Relaxed structures from a DFT study of these cases:
- Si on In's site with added H near the interface of amorphous HfO2 on amorphous In2O3
- Si on In's site near the interface of amorphous HfO2 on amorphous In2O3

They can include metastable forms and reference structures, such as a clean host or a free molecule. Learned potentials proposed many of the starting structures, and made any amorphous part.

A periodic cell (Hf40In51O158Si, charge +1), relaxed in HSE06:
250
Lattice="11 0 0 0 11 0 0 0 26.2338" pbc="T T T"
O 10.869 9.48 0.08
O 0.007 4.518 0.348
Hf 5.48 5.514 0.323
O 9.501 7.187 0.315
Hf 7.693 8.16 0.262
O 5.83 9.462 0.257
In 9.87 0.261 0.588
O 1.073 0.793 0.579
In 1.75 5.696 0.643
O 7.764 0.809 0.681
O 3.819 6.479 0.65
O 2.708 3.643 0.987
O 2.837 9.618 1.236
In 5.76 0.316 1.387
In 0.756 2.895 1.418
O 3.786 1.246 1.606
In 4.413 8.294 1.556
O 6.431 7.209 1.724
O 8.584 9.259 1.802
O 9.894 1.958 1.909
In 7.932 2.84 2.01
In 10.609 8.314 1.996
O 5.597 4.583 2.077
O 1.364 7.199 2.158
In 2.123 0.133 2.506
O 6.132 1.973 2.639
In 4.223 3.044 2.674
O 0.942 4.697 2.886
O 8.314 4.73 2.852
O 0.182 10.158 3.092
O 5.629 10.113 3.19
O 1.324 1.919 3.287
In 6.609 5.824 3.431
O 4.158 7.519 3.512
In 7.416 9.058 3.467
In 10.116 5.319 3.651
In 2.314 6.436 3.814
In 10.266 1.451 3.94
O 9.968 7.43 3.88
O 8.232 2.012 4.138
O 3.49 4.436 4.143
O 2.601 10.538 4.549
In 6.311 0.89 4.608
In 1.591 3.568 4.615
O 7.122 7.425 4.637
O 4.356 1.921 4.662
O 10.453 3.416 4.868
In 4.11 8.997 4.973
In 0.705 9.571 5.047
O 7.804 10.384 5.019
O 6.378 4.822 5.37
O 2.159 8.036 5.371
O 1.274 5.557 5.532
O 9.094 5.396 5.637
O 10.634 0.47 5.707
In 8.231 3.442 5.66
In 4.743 3.587 5.855
In 8.938 7.434 5.854
In 3.21 0.823 6.164
O 5.011 10.535 6.155
O 6.65 2.184 6.352
O 1.855 2.55 6.406
O 10.271 8.935 6.508
In 8.906 10.594 6.712
O 4.554 7.819 6.826
In 10.733 4.84 6.865
In 5.996 6.252 6.936
In 2.557 6.678 7.02
O 4.106 5.134 7.153
O 7.394 7.899 7.302
In 0.345 1.603 7.493
O 9.611 3.09 7.469
O 4.157 2.277 7.575
O 1.854 10.93 7.597
In 5.647 9.306 7.951
O 1.444 5.022 8.139
O 9.886 6.411 8.062
In 5.938 1.334 8.191
O 7.408 10.72 8.287
O 10.12 0.156 8.378
In 2.908 3.656 8.545
O 1.548 7.687 8.528
In 0.42 9.395 8.499
O 7.098 5.36 8.574
O 4.668 10.844 9.029
In 8.175 7.177 9.146
O 1.447 2.216 9.344
O 6.781 2.662 9.44
In 8.662 3.506 9.355
In 0.393 6.184 9.528
In 2.742 0.467 9.576
O 6.056 8.106 9.665
O 9.62 8.841 9.683
O 10.351 4.426 10.049
In 8.769 10.822 9.992
O 4.005 4.423 10.093
In 6.008 4.533 10.17
O 1.391 10.068 10.294
O 9.29 1.776 10.697
O 3.646 7.613 10.97
In 0.231 2.904 11.094
O 8.484 6.77 11.134
Si 5.302 7.76 11.066
O 3.412 1.3 11.4
O 7.633 4.052 11.408
O 0.675 7.038 11.417
O 5.68 6.222 11.495
O 1.801 4.417 11.734
In 1.963 8.703 11.688
In 9.801 8.212 11.786
In 3.625 5.554 11.872
O 8.837 10.114 12.021
O 6.593 0.525 12.117
O 5.616 8.839 12.24
In 7.819 2.165 12.268
In 4.6 0.094 12.508
O 0.771 1.772 12.771
In 8.309 5.453 12.798
In 2.792 2.701 12.928
O 10.092 4.06 12.969
In 0.473 5.589 13.029
O 4.451 3.966 13.073
O 0.261 9.182 13.101
O 3.091 9.549 13.196
In 7.154 9.879 13.437
In 10.247 10.938 13.447
O 9.693 6.943 13.508
O 3.495 6.565 13.787
O 9.23 1.674 13.891
O 6.963 2.924 14.019
O 3.581 1.243 14.317
O 1.563 4.043 14.303
O 5.274 10.279 14.328
O 7.054 5.497 14.457
Hf 0.021 2.774 14.559
Hf 4.308 8.366 14.579
O 8.88 9.415 14.694
In 2.16 10.68 14.716
Hf 5.532 4.115 14.753
O 0.788 6.445 14.941
O 6.193 7.969 14.867
O 0.418 0.658 15.138
O 7.19 0.401 15.238
Hf 10.467 7.993 15.211
Hf 2.545 5.614 15.501
O 1.212 8.98 15.607
Hf 8.001 2.208 15.656
O 9.575 3.688 15.658
O 3.655 3.927 15.83
Hf 5.029 0.587 16.001
O 3.654 9.863 16.073
O 9.172 6.54 16.229
Hf 7.111 6.807 16.186
O 3.477 7.324 16.226
O 5.945 2.608 16.266
O 0.913 2.612 16.541
O 5.726 5.348 16.555
Hf 8.219 10.153 16.589
O 9.285 0.901 16.66
O 9.956 9.08 17.002
Hf 9.336 4.807 17.319
O 7.222 8.488 17.311
Hf 2.331 8.656 17.293
Hf 0.199 0.947 17.408
O 3.602 1.19 17.403
O 1.946 5.176 17.379
O 6.233 10.853 17.431
O 8.03 3.263 17.548
Hf 2.655 3.18 17.559
Hf 6.248 4.062 17.982
O 1.365 10.39 17.998
O 0.816 7.517 18.109
O 7.607 5.697 18.208
O 4.443 3.43 18.54
O 10.675 4.545 18.713
O 8.506 10.254 18.79
O 1.566 1.768 18.882
O 10.133 1.605 19.037
Hf 10.254 8.685 19.02
O 3.323 9.1 19.05
Hf 6.523 9.709 19.04
Hf 2.991 0.217 19.276
Hf 1.306 5.885 19.326
O 5.855 7.909 19.464
O 2.175 3.955 19.59
O 3.209 6.331 19.682
O 9.011 7.38 19.813
O 4.996 10.825 19.856
Hf 0.277 3.014 20.086
O 6.131 4.546 20.069
Hf 7.145 6.473 20.226
Hf 8.938 0.613 20.393
O 10.518 10.099 20.413
Hf 4.111 3.726 20.506
O 7.222 1.852 20.584
O 0.45 7.654 20.612
Hf 4.036 7.79 20.563
O 3.681 1.749 20.768
O 7.171 10.258 21.008
O 0.321 5.025 21.116
O 2.097 10.723 21.067
O 8.473 5.198 21.248
O 9.625 2.511 21.297
Hf 5.666 0.811 21.512
O 5.468 6.726 21.552
Hf 7.463 3.549 21.81
Hf 9.917 6.639 21.841
O 1.158 2.577 21.914
Hf 0.873 9.323 21.909
O 3.213 4.723 21.988
O 7.831 7.589 22.024
O 5.393 2.89 22.119
O 2.761 8.151 22.095
O 9.16 0.203 22.358
Hf 2.523 1.104 22.684
O 10.004 8.595 22.715
O 4.286 10.971 22.717
Hf 8.015 9.581 22.885
Hf 1.317 4.494 22.966
O 0.739 0.377 23.21
Hf 10.238 1.779 23.179
O 6.47 4.812 23.181
O 0.656 6.5 23.171
Hf 6.474 6.819 23.416
O 6.769 0.311 23.522
O 8.204 2.764 23.468
Hf 4.438 4.384 23.623
O 6.128 8.85 23.604
O 3.033 2.778 23.814
O 10.778 3.625 23.936
O 9.251 6.271 23.925
Hf 2.605 7.296 24.035
O 1.157 9.006 23.956
O 4.57 6.415 24.051
O 2.49 5.219 24.464
Hf 4.994 10.296 24.525
Hf 10.445 7.877 24.749
O 3 0.383 24.831
O 8.532 9.006 24.828
O 9.438 1.123 24.963
O 3.545 8.881 24.963
Hf 7.469 1.715 25.061
In 9.427 4.661 25.269
O 4.96 3.888 25.522
O 6.852 6.575 25.474
O 5.463 1.104 25.578
O 1.276 7.332 25.649
Hf 1.849 9.963 25.723
In 3.527 2.191 25.865
O 7.9 3.504 26.141

A periodic cell (Hf40In51O158Si, charge +1), relaxed in HSE06:
250
Lattice="11 0 0 0 11 0 0 0 26.2338" pbc="T T T"
O 10.885 9.493 0.039
Hf 7.71 8.151 0.243
Hf 5.516 5.526 0.322
O 9.52 7.175 0.285
O 5.838 9.463 0.25
O 0.028 4.525 0.355
In 9.886 0.262 0.603
O 1.083 0.825 0.568
In 1.778 5.696 0.601
O 3.841 6.492 0.587
O 7.782 0.83 0.715
O 2.733 3.665 0.986
O 2.81 9.654 1.15
In 5.779 0.33 1.392
In 0.783 2.9 1.411
In 4.367 8.313 1.489
O 3.811 1.264 1.605
O 6.453 7.194 1.686
O 8.61 9.254 1.772
O 9.92 1.968 1.916
In 7.955 2.833 2.015
In 10.649 8.311 1.953
O 5.601 4.594 2.075
O 1.407 7.2 2.113
In 2.134 0.133 2.471
O 6.148 1.991 2.654
In 4.242 3.051 2.687
O 8.334 4.729 2.845
O 0.971 4.708 2.893
O 0.198 10.152 3.059
O 5.657 10.139 3.191
O 1.352 1.923 3.28
In 6.63 5.828 3.415
In 7.438 9.074 3.438
O 4.159 7.547 3.452
In 10.137 5.318 3.64
In 2.328 6.432 3.788
In 10.294 1.464 3.942
O 10.01 7.433 3.854
O 8.256 2.01 4.146
O 3.514 4.445 4.148
O 2.614 10.533 4.522
In 6.327 0.888 4.606
In 1.617 3.57 4.614
O 7.147 7.437 4.6
O 4.365 1.92 4.664
O 10.478 3.422 4.87
In 4.126 8.996 4.943
In 0.718 9.555 5.012
O 7.825 10.379 5.009
O 2.18 8.028 5.344
O 6.396 4.825 5.361
O 1.296 5.557 5.53
O 9.111 5.4 5.623
O 10.66 0.458 5.694
In 8.243 3.447 5.656
In 8.95 7.438 5.822
In 4.769 3.577 5.86
In 3.219 0.812 6.149
O 5.023 10.526 6.143
O 6.657 2.188 6.348
O 1.87 2.54 6.401
O 10.29 8.924 6.488
In 8.929 10.585 6.698
O 4.571 7.807 6.795
In 10.75 4.833 6.851
In 6.01 6.239 6.937
In 2.575 6.667 7
O 4.127 5.121 7.158
O 7.411 7.88 7.284
In 0.363 1.592 7.486
O 9.624 3.081 7.458
O 4.168 2.258 7.575
O 1.872 10.917 7.59
In 5.66 9.29 7.931
O 1.461 5.003 8.13
O 9.907 6.392 8.062
In 5.951 1.317 8.186
O 7.425 10.704 8.272
O 10.138 0.141 8.365
In 2.922 3.639 8.542
O 1.567 7.67 8.512
In 0.439 9.377 8.483
O 7.117 5.338 8.565
O 4.685 10.823 9.024
In 8.195 7.158 9.13
O 1.462 2.196 9.342
In 8.679 3.49 9.347
O 6.798 2.642 9.434
In 0.415 6.163 9.518
In 2.758 0.446 9.568
O 6.054 8.071 9.637
O 9.637 8.823 9.668
O 10.367 4.407 10.049
In 8.787 10.803 9.977
O 4.021 4.398 10.093
In 6.023 4.515 10.16
O 1.405 10.045 10.285
O 9.302 1.755 10.688
O 3.654 7.586 10.966
Si 5.311 7.738 11.048
In 0.243 2.879 11.089
O 8.486 6.755 11.122
O 3.422 1.265 11.403
O 7.645 4.031 11.4
O 0.687 7.015 11.408
O 5.693 6.203 11.488
O 1.816 4.391 11.731
In 1.973 8.68 11.68
In 9.812 8.189 11.771
In 3.641 5.528 11.87
O 8.849 10.093 12.005
O 6.602 0.506 12.12
O 5.632 8.83 12.209
In 7.83 2.144 12.259
In 4.611 0.055 12.503
O 0.782 1.742 12.764
In 8.319 5.432 12.787
In 2.803 2.669 12.927
O 10.103 4.029 12.962
In 0.483 5.558 13.017
O 4.462 3.935 13.067
O 0.267 9.152 13.098
O 3.1 9.513 13.197
In 7.161 9.854 13.424
In 10.253 10.911 13.436
O 9.704 6.916 13.493
O 3.516 6.528 13.793
O 9.236 1.646 13.884
O 6.973 2.902 14.013
O 3.587 1.213 14.327
O 1.572 4.009 14.3
O 5.281 10.244 14.328
O 7.069 5.471 14.45
Hf 0.031 2.74 14.553
Hf 4.309 8.333 14.589
Hf 5.541 4.09 14.745
O 8.879 9.389 14.677
In 2.167 10.652 14.711
O 0.804 6.419 14.923
O 6.195 7.936 14.862
O 0.421 0.624 15.13
O 7.189 0.378 15.238
Hf 10.482 7.966 15.189
Hf 2.554 5.578 15.497
Hf 8.008 2.184 15.647
O 1.227 8.951 15.598
O 9.591 3.66 15.652
O 3.664 3.89 15.827
Hf 5.034 0.554 16.006
O 3.662 9.833 16.078
O 9.189 6.514 16.219
Hf 7.125 6.779 16.174
O 3.477 7.291 16.234
O 5.951 2.58 16.26
O 0.928 2.568 16.536
O 5.733 5.325 16.542
Hf 8.224 10.13 16.575
O 9.29 0.878 16.653
O 9.967 9.063 16.969
Hf 9.35 4.779 17.309
O 7.244 8.463 17.299
Hf 2.33 8.633 17.292
Hf 0.199 0.913 17.408
O 3.616 1.14 17.439
O 1.941 5.125 17.366
O 6.244 10.826 17.437
O 8.04 3.238 17.535
Hf 2.663 3.136 17.558
Hf 6.256 4.035 17.965
O 1.361 10.359 17.999
O 0.815 7.472 18.069
O 7.615 5.67 18.187
O 4.452 3.409 18.525
O 10.681 4.502 18.709
O 8.529 10.224 18.779
O 1.567 1.73 18.887
O 10.14 1.569 19.043
Hf 10.246 8.639 18.971
Hf 6.549 9.685 19.039
O 3.277 9.076 19.085
Hf 2.982 0.191 19.314
Hf 1.317 5.837 19.299
O 5.871 7.88 19.433
O 2.185 3.914 19.587
O 3.226 6.291 19.631
O 9.021 7.334 19.791
O 4.999 10.756 19.876
Hf 0.283 2.977 20.099
O 6.149 4.509 20.051
Hf 7.16 6.437 20.205
Hf 8.969 0.581 20.409
O 10.543 10.023 20.376
Hf 4.129 3.687 20.494
Hf 4.061 7.737 20.525
O 7.245 1.811 20.585
O 0.47 7.567 20.556
O 3.707 1.713 20.745
O 7.215 10.242 21.005
O 0.333 4.973 21.111
O 8.485 5.163 21.23
O 2.026 10.74 21.155
O 9.633 2.485 21.306
Hf 5.672 0.785 21.511
O 5.493 6.689 21.523
Hf 7.482 3.513 21.801
Hf 9.923 6.582 21.83
Hf 0.9 9.172 21.814
O 1.155 2.52 21.934
O 3.232 4.705 21.966
O 7.847 7.566 22.002
O 2.785 8.098 22.047
O 5.411 2.867 22.108
O 9.271 0.159 22.369
O 10.029 8.55 22.666
O 4.296 10.96 22.722
Hf 2.524 1.094 22.769
Hf 8.046 9.566 22.871
Hf 1.343 4.477 22.96
O 0.692 6.496 23.121
Hf 10.26 1.79 23.234
O 6.49 4.8 23.162
Hf 6.492 6.813 23.391
O 6.8 0.305 23.507
O 8.222 2.758 23.471
O 0.831 0.554 23.643
Hf 4.463 4.391 23.603
O 6.158 8.841 23.593
O 3.058 2.803 23.811
O 10.783 3.659 23.934
O 9.281 6.264 23.904
O 1.17 9.022 23.878
O 4.584 6.425 24.008
Hf 2.627 7.302 24.018
O 2.512 5.224 24.453
Hf 5.037 10.304 24.529
Hf 10.465 7.882 24.716
O 8.56 8.998 24.805
O 3.135 0.425 24.868
O 3.537 8.913 24.914
O 9.426 1.131 24.993
Hf 7.485 1.739 25.076
In 9.444 4.692 25.29
O 6.881 6.566 25.444
O 4.995 3.903 25.505
O 5.52 1.119 25.588
O 1.271 7.318 25.597
Hf 1.829 10.065 25.61
In 3.585 2.234 25.876
O 7.918 3.526 26.147

A periodic cell (Hf40In51O158Si, net moment 1 μB), relaxed in HSE06:
250
Lattice="11 0 0 0 11 0 0 0 26.2338" pbc="T T T"
O 10.87 9.477 0.066
Hf 7.686 8.157 0.249
O 5.865 9.457 0.193
O 0.022 4.527 0.344
Hf 5.474 5.532 0.337
O 9.504 7.175 0.294
In 9.877 0.261 0.595
O 1.073 0.792 0.571
O 7.768 0.803 0.675
In 1.762 5.711 0.666
O 3.828 6.512 0.669
O 2.713 3.647 0.982
O 2.85 9.615 1.223
In 5.764 0.297 1.368
In 0.761 2.901 1.416
O 3.792 1.244 1.595
In 4.45 8.325 1.634
O 6.433 7.186 1.705
O 8.579 9.25 1.784
O 9.889 1.969 1.905
In 7.923 2.85 2.017
In 10.605 8.313 1.994
O 5.609 4.553 2.07
O 1.368 7.214 2.163
In 2.124 0.128 2.501
O 6.142 1.923 2.65
In 4.228 3.028 2.682
O 8.308 4.751 2.826
O 0.948 4.708 2.885
O 5.54 9.945 3.045
O 0.177 10.162 3.072
O 1.327 1.922 3.275
In 6.59 5.819 3.441
In 7.398 9.055 3.449
In 10.108 5.318 3.647
O 4.168 7.451 3.552
In 2.303 6.433 3.826
In 10.261 1.472 3.939
O 9.969 7.431 3.87
O 3.497 4.415 4.146
O 8.23 2.058 4.152
O 2.601 10.533 4.537
In 6.326 0.94 4.647
In 1.595 3.566 4.616
O 7.119 7.429 4.629
O 4.372 1.914 4.667
O 10.463 3.428 4.865
In 4.101 8.975 4.979
In 0.693 9.575 5.036
O 7.774 10.414 4.971
O 6.374 4.822 5.377
O 2.143 8.041 5.377
O 1.29 5.552 5.545
O 9.098 5.405 5.635
O 10.621 0.476 5.697
In 8.229 3.461 5.696
In 8.928 7.441 5.849
In 4.731 3.591 5.867
O 5.016 10.528 6.134
In 3.213 0.811 6.165
O 6.655 2.201 6.391
O 1.863 2.539 6.4
O 10.252 8.947 6.501
In 8.887 10.601 6.693
O 4.541 7.817 6.841
In 10.74 4.855 6.866
In 5.992 6.248 6.95
In 2.559 6.689 7.033
O 4.106 5.131 7.177
O 7.381 7.895 7.306
In 0.342 1.609 7.489
O 9.615 3.108 7.478
O 4.154 2.27 7.589
O 1.851 10.932 7.604
In 5.643 9.306 7.952
O 9.883 6.421 8.066
In 5.935 1.339 8.224
O 1.444 5.029 8.156
O 7.4 10.72 8.281
O 10.113 0.164 8.369
O 1.549 7.701 8.544
In 0.413 9.405 8.494
In 2.912 3.661 8.553
O 7.114 5.345 8.593
O 4.662 10.836 9.048
In 8.175 7.185 9.151
O 1.445 2.224 9.352
In 8.656 3.532 9.354
O 6.784 2.65 9.491
In 0.388 6.2 9.531
In 2.735 0.471 9.579
O 6.053 8.097 9.669
O 9.62 8.845 9.692
In 8.766 10.834 9.98
O 4.005 4.423 10.113
O 10.337 4.455 10.08
In 6.008 4.536 10.187
O 1.37 10.085 10.314
O 9.302 1.785 10.711
O 3.648 7.618 10.981
In 0.233 2.913 11.08
Si 5.306 7.763 11.074
O 8.46 6.797 11.152
O 3.407 1.294 11.419
O 7.633 4.065 11.429
O 0.68 7.042 11.431
O 5.676 6.227 11.517
In 1.962 8.707 11.684
O 1.803 4.401 11.75
In 9.8 8.223 11.79
In 3.62 5.558 11.879
O 8.858 10.141 12.026
O 6.592 0.529 12.127
O 5.622 8.852 12.24
In 7.816 2.172 12.263
In 4.603 0.068 12.5
O 0.752 1.751 12.764
In 8.313 5.465 12.804
In 2.8 2.696 12.934
O 10.099 4.06 12.99
In 0.475 5.591 13.032
O 4.45 3.974 13.089
O 0.252 9.19 13.124
O 3.085 9.55 13.202
In 10.328 0.017 13.333
In 7.171 9.899 13.44
O 9.704 6.942 13.506
O 3.477 6.566 13.795
O 9.227 1.675 13.898
O 6.955 2.918 14.025
O 3.583 1.241 14.332
O 1.569 4.027 14.31
O 5.278 10.268 14.335
O 7.07 5.489 14.473
Hf 0.014 2.781 14.567
Hf 4.294 8.362 14.591
O 8.827 9.356 14.717
In 2.162 10.68 14.73
Hf 5.537 4.116 14.761
O 6.159 7.937 14.885
O 0.781 6.439 14.951
O 0.417 0.66 15.135
O 7.187 0.405 15.242
Hf 10.465 8.011 15.199
Hf 2.538 5.61 15.505
O 1.223 8.974 15.609
Hf 8.003 2.208 15.657
O 9.577 3.69 15.668
O 3.657 3.927 15.841
Hf 5.031 0.584 15.997
O 3.656 9.86 16.085
O 9.18 6.545 16.238
Hf 7.116 6.807 16.19
O 3.47 7.314 16.239
O 5.947 2.607 16.275
O 0.909 2.612 16.551
O 5.729 5.348 16.564
Hf 8.221 10.148 16.581
O 9.283 0.901 16.663
O 9.971 9.097 17.001
Hf 9.339 4.813 17.324
O 7.229 8.488 17.317
Hf 2.33 8.651 17.301
Hf 0.196 0.94 17.405
O 3.604 1.189 17.406
O 1.941 5.171 17.384
O 6.234 10.85 17.431
Hf 2.656 3.177 17.562
O 8.033 3.265 17.552
Hf 6.25 4.058 17.984
O 1.37 10.388 17.999
O 0.815 7.514 18.113
O 7.608 5.696 18.211
O 4.444 3.428 18.543
O 10.675 4.544 18.719
O 8.511 10.251 18.791
O 1.568 1.763 18.885
O 10.136 1.603 19.037
Hf 10.254 8.685 19.016
Hf 6.529 9.707 19.036
O 3.324 9.098 19.054
Hf 2.995 0.216 19.278
Hf 1.308 5.882 19.329
O 5.857 7.908 19.462
O 2.178 3.952 19.592
O 3.211 6.333 19.676
O 9.012 7.378 19.807
O 5 10.822 19.857
Hf 0.281 3.01 20.087
O 6.134 4.541 20.07
Hf 7.148 6.47 20.226
Hf 8.941 0.611 20.39
O 10.523 10.097 20.409
Hf 4.116 3.719 20.51
O 7.226 1.849 20.578
O 0.452 7.648 20.611
Hf 4.04 7.787 20.563
O 3.683 1.745 20.767
O 7.178 10.257 21.002
O 0.326 5.021 21.118
O 2.099 10.723 21.068
O 8.479 5.192 21.239
O 9.628 2.509 21.295
Hf 5.671 0.805 21.515
O 5.471 6.72 21.546
Hf 7.467 3.545 21.806
Hf 9.92 6.633 21.841
O 1.161 2.575 21.915
Hf 0.876 9.319 21.906
O 3.217 4.722 21.984
O 7.835 7.582 22.015
O 5.398 2.883 22.118
O 2.76 8.147 22.087
O 9.166 0.2 22.354
Hf 2.527 1.1 22.689
O 10.007 8.591 22.706
O 4.287 10.97 22.711
Hf 8.018 9.577 22.877
Hf 1.321 4.489 22.97
O 0.741 0.377 23.21
Hf 10.239 1.778 23.182
O 6.472 4.811 23.168
O 0.659 6.496 23.17
Hf 6.479 6.817 23.414
O 6.774 0.306 23.513
O 8.205 2.755 23.46
Hf 4.442 4.387 23.626
O 6.125 8.848 23.571
O 3.034 2.781 23.811
O 10.778 3.626 23.937
O 9.252 6.267 23.912
O 1.158 9.003 23.949
O 4.573 6.419 24.043
Hf 2.607 7.296 24.033
O 2.5 5.219 24.457
Hf 5.003 10.285 24.523
Hf 10.449 7.876 24.746
O 3.004 0.386 24.827
O 8.532 8.994 24.812
O 3.544 8.887 24.938
O 9.443 1.116 24.96
Hf 7.475 1.714 25.063
In 9.433 4.677 25.283
O 4.963 3.9 25.52
O 6.855 6.564 25.462
O 5.467 1.109 25.568
O 1.284 7.332 25.645
Hf 1.856 9.96 25.722
In 3.534 2.195 25.865
O 7.913 3.496 26.134

A periodic cell (HHf40In51O158Si, charge +2), relaxed in r2SCAN:
251
Lattice="11 0 0 0 11 0 0 0 26.2338" pbc="T T T"
O 10.91 9.519 0.035
Hf 5.386 5.525 0.179
O 9.526 7.225 0.311
Hf 7.736 8.238 0.254
O 5.857 9.516 0.256
O 10.961 4.592 0.404
In 9.829 0.251 0.614
O 1.111 0.86 0.554
O 3.791 6.571 0.632
O 7.737 0.909 0.73
In 1.71 5.768 0.762
O 2.726 3.734 0.985
O 2.821 9.701 1.157
In 5.755 0.392 1.389
In 0.775 2.917 1.356
In 4.397 8.381 1.518
O 3.804 1.319 1.59
O 8.673 9.449 1.714
O 9.933 2.002 1.856
O 6.584 7.502 1.897
In 7.963 2.872 1.985
O 5.568 4.732 1.993
In 10.645 8.431 1.966
O 1.396 7.35 2.222
In 2.16 0.192 2.469
O 6.12 2.101 2.629
In 4.223 3.139 2.654
O 1 4.828 2.87
O 8.27 4.698 3.051
O 0.203 10.268 3.121
O 5.635 10.195 3.226
O 1.378 2.001 3.267
In 6.547 5.939 3.398
In 7.437 9.037 3.371
O 4.227 7.561 3.487
In 10.143 5.424 3.616
O 9.784 7.527 3.745
In 2.372 6.513 3.846
In 10.325 1.425 3.875
O 8.288 1.936 4.051
O 3.506 4.532 4.15
In 6.366 0.925 4.523
O 2.68 10.582 4.515
O 4.353 1.98 4.617
In 1.582 3.642 4.615
O 7.009 7.507 4.746
O 10.434 3.471 4.768
In 4.229 9.077 4.949
O 7.862 10.337 4.965
In 0.801 9.647 5.08
O 6.41 4.896 5.298
In 8.296 3.572 5.413
O 2.243 8.099 5.393
O 1.272 5.625 5.541
O 10.722 0.525 5.704
O 9.168 5.533 5.678
In 4.774 3.675 5.785
In 8.902 7.573 5.766
In 3.209 0.897 6.123
O 6.725 2.343 6.178
O 5.073 10.674 6.218
O 1.858 2.611 6.424
O 10.33 8.94 6.493
In 8.985 10.643 6.648
In 6.079 6.333 6.838
O 4.623 7.92 6.807
In 10.756 4.929 6.935
In 2.628 6.73 7.042
O 4.22 5.214 7.179
O 9.637 3.133 7.447
O 7.425 7.913 7.419
In 0.343 1.646 7.515
O 4.232 2.347 7.467
O 1.901 10.924 7.602
In 6.035 1.356 7.844
In 5.693 9.351 7.974
O 1.549 5.026 8.117
O 7.428 10.766 8.092
O 10.123 6.485 8.204
O 10.166 0.155 8.379
In 2.95 3.612 8.499
O 7.236 5.283 8.538
In 0.431 9.311 8.549
O 1.721 7.699 8.632
O 4.748 0.044 9.074
In 8.387 7.132 9.114
In 8.681 3.528 9.34
O 1.482 2.206 9.356
O 6.632 2.487 9.53
In 2.685 0.405 9.596
In 0.675 6.07 9.692
O 9.646 8.891 9.684
O 5.708 8.252 9.839
In 5.996 4.558 10.049
In 8.796 10.883 9.991
O 4.018 4.26 10.143
O 10.366 4.443 10.079
H 6.477 9.525 10.398
O 1.392 10.018 10.403
O 9.32 1.878 10.652
O 6.861 10.347 10.798
In 5.566 1.072 10.873
In 0.326 2.882 11.112
O 8.098 7.234 11.128
O 3.578 1.251 11.326
O 7.663 4.273 11.334
O 3.57 7.439 11.296
Si 5.203 7.703 11.279
O 1.623 4.71 11.508
O 5.656 6.123 11.531
O 0.531 7.153 11.456
In 9.759 8.293 11.805
In 1.961 8.683 11.859
In 3.577 5.305 11.977
O 9.043 10.284 12.072
In 8.268 2.619 12.473
O 6.696 1.219 12.552
O 5.679 8.543 12.635
In 7.662 5.938 12.674
O 0.938 1.609 12.782
O 10.191 3.707 12.904
In 0.201 5.523 12.944
In 2.994 2.252 13.083
O 4.503 3.681 13.063
In 7.131 10.214 13.146
O 0.271 9.038 13.297
O 9.501 6.826 13.417
O 3.161 9.166 13.485
In 10.317 10.862 13.589
O 3.803 6.13 13.996
O 9.274 1.588 14.052
O 7.247 3.413 14.242
O 1.625 3.933 14.183
O 6.556 5.95 14.405
O 3.672 1.001 14.594
Hf 0.128 2.657 14.594
Hf 4.442 8.057 14.611
O 8.858 9.381 14.616
Hf 5.444 4.193 14.797
O 0.736 6.364 14.812
In 2.239 10.448 14.813
O 6.921 0.282 15.101
O 0.515 0.556 15.201
Hf 10.444 7.96 15.163
O 6.262 8.434 15.317
Hf 2.444 5.47 15.499
Hf 7.974 2.141 15.678
O 9.687 3.583 15.712
O 1.203 8.844 15.733
O 3.614 3.823 15.882
O 3.871 9.718 16.07
Hf 4.945 0.608 16.195
O 9.097 6.454 16.163
O 3.422 7.177 16.243
O 5.915 2.552 16.264
Hf 7.09 6.829 16.311
Hf 8.076 9.997 16.473
O 9.191 0.724 16.616
O 0.948 2.495 16.585
O 5.732 5.309 16.632
O 9.893 8.989 16.936
Hf 9.352 4.741 17.307
Hf 0.148 0.841 17.428
O 1.855 5.07 17.386
Hf 2.369 8.543 17.354
O 8.041 3.194 17.529
O 6.312 10.8 17.474
O 3.628 1.117 17.599
Hf 2.613 3.115 17.646
O 7.361 8.368 17.576
Hf 6.267 3.997 18.02
O 1.402 10.339 17.964
O 0.811 7.451 18.116
O 7.623 5.636 18.234
O 4.44 3.402 18.544
O 10.645 4.486 18.75
O 8.559 10.2 18.818
O 1.51 1.673 18.946
O 10.076 1.577 19.023
Hf 10.192 8.621 18.959
Hf 6.579 9.663 19.102
O 3.22 9.02 19.198
Hf 2.94 0.133 19.399
Hf 1.284 5.818 19.354
O 5.832 7.868 19.533
O 2.157 3.878 19.623
O 3.221 6.238 19.638
O 9.044 7.281 19.834
O 4.982 10.746 19.88
Hf 0.243 2.949 20.124
O 6.14 4.494 20.083
Hf 7.147 6.423 20.238
Hf 8.958 0.561 20.407
O 10.57 9.995 20.363
Hf 4.112 3.666 20.513
O 7.227 1.794 20.569
O 0.479 7.516 20.604
Hf 4.05 7.652 20.608
O 3.674 1.697 20.784
O 7.204 10.237 21.037
O 0.325 4.957 21.154
O 2.003 10.71 21.227
O 9.598 2.49 21.32
O 8.467 5.15 21.271
Hf 5.648 0.773 21.517
O 5.493 6.62 21.635
Hf 7.491 3.482 21.806
Hf 9.9 6.569 21.848
Hf 0.891 9.121 21.831
O 1.107 2.479 21.97
O 3.216 4.711 21.963
O 7.836 7.586 21.989
O 5.401 2.861 22.121
O 2.774 8.007 22.131
O 9.293 0.145 22.368
O 10.024 8.546 22.68
O 4.288 10.915 22.719
Hf 2.508 1.071 22.809
Hf 8.047 9.568 22.887
Hf 1.325 4.461 23.002
O 6.526 4.753 23.234
O 0.562 6.445 23.242
Hf 10.252 1.773 23.258
O 6.797 0.299 23.501
O 8.234 2.75 23.48
Hf 6.625 6.758 23.467
Hf 4.47 4.389 23.57
O 0.826 0.548 23.741
O 6.195 8.793 23.663
O 3.018 2.817 23.803
O 9.082 6.31 23.914
O 1.181 8.995 23.902
O 10.766 3.65 23.983
Hf 2.662 7.293 24.115
O 4.686 6.365 24.198
O 2.538 5.232 24.438
Hf 5.058 10.297 24.531
Hf 10.471 7.882 24.736
O 3.15 0.425 24.848
O 8.6 9.059 24.825
O 9.387 1.115 25.001
O 3.562 8.91 24.957
Hf 7.451 1.763 25.075
In 9.404 4.721 25.283
O 4.966 3.841 25.474
O 5.5 1.127 25.563
O 6.886 6.6 25.59
Hf 1.825 10.096 25.605
O 1.27 7.317 25.652
In 3.536 2.239 25.865
O 7.88 3.561 26.14
